Relaxed structures: Fm-3m InTe(111) on P63/mmc BaAgP(11-20)

4 cells of InTe(111) on 1 of BaAgP(11-20), with [1-21] along [1-100]; the film is strained by +2.3% and +1.1% in the plane and −1.9% along its normal. The learned potential PET-MAD placed the film on the substrate, for up to three pairs of terminations. DFT then relaxed up to 6 Å on each side of the interface, with the rest of the substrate held and the rest of the film rigid, and the same atoms of each slab alone.

The interface (20 Ag, 20 Ba, 16 In, 20 P and 16 Te atoms), relaxed in r2SCAN+rVV10:
92
Lattice="7.7661 0 0 0 8.8647 0 0 0 48" pbc="T T F"
Ba 3.886 0.001 6.731
Ba 3.882 4.432 6.731
P 6.258 2.217 6.766
P 1.51 6.65 6.769
Ag 0.922 2.215 7.026
Ag 6.843 6.64 7.027
P 2.619 2.22 8.934
P 5.149 6.652 8.932
Ag 5.209 2.216 9.046
Ba 7.764 4.43 9.045
Ag 2.56 6.647 9.048
Ba 0 8.863 9.039
Ba 3.883 0 11.255
Ag 1.294 2.216 11.255
P 6.472 2.216 11.255
Ba 3.883 4.432 11.255
P 1.294 6.649 11.255
Ag 6.472 6.649 11.255
Ba 0 0 13.497
P 2.589 2.216 13.497
Ag 5.177 2.216 13.497
Ba 0 4.432 13.497
Ag 2.589 6.649 13.497
P 5.177 6.649 13.497
Ba 3.883 0 15.739
Ag 1.294 2.216 15.739
P 6.472 2.216 15.739
Ba 3.883 4.432 15.739
P 1.294 6.649 15.739
Ag 6.472 6.649 15.739
Ba 0 0 17.981
P 2.589 2.216 17.981
Ag 5.177 2.216 17.981
Ba 0 4.432 17.981
Ag 2.589 6.649 17.981
P 5.177 6.649 17.981
Ba 3.883 0 20.223
Ag 1.294 2.216 20.223
P 6.472 2.216 20.223
Ba 3.883 4.432 20.223
P 1.294 6.649 20.223
Ag 6.472 6.649 20.223
Ba 0.004 0.012 22.444
P 2.594 2.217 22.447
Ba 0.003 4.421 22.444
Ag 5.163 2.216 22.456
Ag 2.583 6.649 22.472
P 5.184 6.649 22.463
Ag 1.277 2.216 24.636
Ag 6.551 6.648 24.606
P 6.453 2.217 24.661
Ba 3.865 4.456 24.743
Ba 3.865 8.839 24.746
P 1.346 6.648 24.763
Ag 5.037 2.218 26.827
P 5.331 6.651 26.837
Ba 7.712 0.041 26.873
P 2.488 2.209 26.879
Ba 7.712 4.393 26.874
Ag 2.722 6.645 27.046
In 2.812 0.073 28.738
In 2.822 4.341 28.726
In 6.114 2.217 29.3
In 6.035 6.648 29.326
Te 7.634 4.44 30.447
Te 7.631 8.858 30.448
Te 3.656 2.209 30.787
Te 3.765 6.644 31
In 1.021 6.646 32.646
In 1.025 2.215 32.655
In 4.903 4.431 32.766
In 4.902 8.857 32.768
Te 6.252 2.215 34.468
Te 2.369 4.431 34.468
Te 6.252 6.647 34.468
Te 2.369 8.863 34.468
In 3.663 2.215 36.223
In 7.546 4.431 36.223
In 3.663 6.647 36.223
In 7.546 8.863 36.223
Te 4.97 0.002 37.858
Te 1.087 2.218 37.858
Te 4.97 4.434 37.858
Te 1.087 6.65 37.858
In 6.199 2.197 39.936
In 2.316 4.413 39.936
In 6.199 6.629 39.936
In 2.316 8.846 39.936
Te 3.622 2.197 41.278
Te 7.505 4.414 41.278
Te 3.622 6.63 41.278
Te 7.505 8.846 41.278

The strained slab of Fm-3m InTe(111) alone (16 In and 16 Te atoms), relaxed in r2SCAN+rVV10:
32
Lattice="7.7661 0 0 0 8.8647 0 0 0 25.6" pbc="T T F"
In 6.243 2.208 6.676
In 2.359 4.423 6.674
In 6.245 6.641 6.678
In 2.362 8.854 6.68
Te 3.664 2.212 8.566
Te 7.548 4.428 8.565
Te 3.664 6.643 8.565
Te 7.547 8.859 8.565
In 1.074 2.21 10.349
In 4.959 4.425 10.349
In 1.074 6.641 10.351
In 4.957 8.858 10.35
Te 6.265 2.213 12.117
Te 2.382 4.429 12.117
Te 6.265 6.645 12.117
Te 2.382 8.861 12.117
In 3.676 2.213 13.871
In 7.559 4.429 13.871
In 3.676 6.645 13.871
In 7.559 8.861 13.871
Te 4.982 0 15.506
Te 1.099 2.216 15.506
Te 4.982 4.432 15.506
Te 1.099 6.648 15.506
In 6.211 2.195 17.585
In 2.328 4.412 17.585
In 6.211 6.628 17.585
In 2.328 8.844 17.585
Te 3.634 2.196 18.926
Te 7.518 4.412 18.926
Te 3.634 6.628 18.926
Te 7.518 8.844 18.926

The interface (20 Ag, 20 Ba, 16 In, 20 P and 16 Te atoms), relaxed in r2SCAN+rVV10:
92
Lattice="7.7661 0 0 0 8.8647 0 0 0 48" pbc="T T F"
Ba 3.886 0.001 6.556
P 6.258 2.217 6.592
Ba 3.882 4.432 6.557
P 1.51 6.65 6.595
Ag 0.922 2.215 6.852
Ag 6.843 6.64 6.853
P 2.619 2.22 8.759
P 5.149 6.652 8.758
Ag 5.209 2.216 8.871
Ba 7.764 4.43 8.871
Ag 2.56 6.647 8.874
Ba 0 8.863 8.865
Ba 3.883 0 11.081
Ag 1.294 2.216 11.081
P 6.472 2.216 11.081
Ba 3.883 4.432 11.081
P 1.294 6.649 11.081
Ag 6.472 6.649 11.081
Ba 0 0 13.323
P 2.589 2.216 13.323
Ag 5.177 2.216 13.323
Ba 0 4.432 13.323
Ag 2.589 6.649 13.323
P 5.177 6.649 13.323
Ba 3.883 0 15.565
Ag 1.294 2.216 15.565
P 6.472 2.216 15.565
Ba 3.883 4.432 15.565
P 1.294 6.649 15.565
Ag 6.472 6.649 15.565
Ba 0 0 17.807
P 2.589 2.216 17.807
Ag 5.177 2.216 17.807
Ba 0 4.432 17.807
Ag 2.589 6.649 17.807
P 5.177 6.649 17.807
Ba 3.883 0 20.048
Ag 1.294 2.216 20.048
P 6.472 2.216 20.048
Ba 3.883 4.432 20.048
P 1.294 6.649 20.048
Ag 6.472 6.649 20.048
P 2.593 2.219 22.235
Ag 5.167 2.218 22.288
Ba 7.757 4.441 22.276
Ag 2.584 6.648 22.311
P 5.19 6.65 22.305
Ba 7.757 8.858 22.278
Ag 1.216 2.219 24.354
P 6.435 2.219 24.519
Ag 6.554 6.649 24.485
Ba 3.857 0.003 24.557
Ba 3.86 4.433 24.563
P 1.333 6.65 24.623
P 2.439 2.22 26.497
P 5.244 6.66 26.617
Ag 4.925 2.213 26.705
Ba 0 0.085 26.758
Ba 7.763 4.352 26.758
Ag 2.715 6.65 26.872
Te 6.243 6.649 28.98
Te 6.318 2.216 29.15
Te 2.556 4.517 29.059
Te 2.552 8.775 29.064
In 3.739 2.214 30.637
In 7.717 4.44 30.719
In 3.629 6.645 30.732
In 7.714 8.854 30.716
Te 1.164 2.213 32.514
Te 4.993 4.457 32.516
Te 4.993 8.832 32.516
Te 1.143 6.648 32.627
In 6.322 2.213 34.241
In 2.439 4.429 34.241
In 6.322 6.645 34.241
In 2.439 8.861 34.241
Te 3.733 2.213 35.995
Te 7.616 4.429 35.995
Te 3.733 6.645 35.995
Te 7.616 8.861 35.995
In 1.151 2.208 37.77
In 5.034 4.424 37.77
In 1.151 6.64 37.77
In 5.034 8.856 37.77
Te 6.326 2.21 39.545
Te 2.443 4.426 39.545
Te 6.326 6.642 39.545
Te 2.443 8.858 39.545
In 3.749 2.208 41.441
In 7.632 4.425 41.441
In 3.749 6.641 41.441
In 7.632 8.857 41.441

The strained slab of Fm-3m InTe(111) alone (16 In and 16 Te atoms), relaxed in r2SCAN+rVV10:
32
Lattice="7.7661 0 0 0 8.8647 0 0 0 25.6" pbc="T T F"
Te 6.504 2.168 6.681
Te 2.621 4.382 6.68
Te 6.505 6.6 6.679
Te 2.622 8.815 6.679
In 3.927 2.167 8.039
In 0.045 4.386 8.04
In 3.929 6.6 8.037
In 0.046 8.818 8.037
Te 1.135 2.207 10.124
Te 5.018 4.425 10.124
Te 1.134 6.641 10.124
Te 5.017 8.856 10.124
In 6.313 2.212 11.739
In 2.43 4.428 11.739
In 6.313 6.644 11.739
In 2.43 8.86 11.739
Te 3.725 2.212 13.494
Te 7.608 4.428 13.494
Te 3.725 6.644 13.494
Te 7.608 8.86 13.494
In 1.142 2.206 15.268
In 5.025 4.423 15.268
In 1.142 6.639 15.268
In 5.025 8.855 15.268
Te 6.317 2.209 17.044
Te 2.434 4.425 17.044
Te 6.317 6.641 17.044
Te 2.434 8.857 17.044
In 3.74 2.207 18.939
In 7.623 4.423 18.939
In 3.74 6.639 18.939
In 7.623 8.856 18.939
